Relaxed structures: Ag3Sn with Cu on 4 of 18 Ag sites and Bi on 1 of 6 Sn sites

The cell and atoms relaxed within their starting symmetry. The learned potential PET-MAD chose the sites of any additives.

The crystal (Ag14BiCu4Sn5), relaxed in r2SCAN:
24
Lattice="6.9822 0.0121 -0.0162 3.2201 6.9228 0.0657 0.5468 1.672 9.018" pbc="T T T"
Ag 4.427 5.138 0.284
Ag 2.32 3.212 0.48
Bi 6.378 2.884 0.895
Ag 4.071 1.016 1.266
Ag 1.293 0.668 1.812
Sn 9.209 5.79 2.134
Ag 6.384 5.483 2.646
Ag 4.13 3.597 2.802
Ag 8.292 3.236 3.318
Ag 6.055 1.307 3.751
Sn 3.179 1.116 4.135
Ag 4.166 6.143 4.376
Cu 8.225 5.809 4.843
Sn 6.146 3.894 5.112
Ag 3.049 3.747 5.507
Cu 0.939 1.798 5.765
Cu 4.956 1.594 6.258
Ag 6.131 6.535 6.606
Sn 2.933 6.399 6.92
Cu 7.904 4.43 7.114
Ag 4.957 4.146 7.686
Sn 2.71 2.301 7.929
Ag 6.833 2.029 8.252
Ag 7.86 7.164 8.788
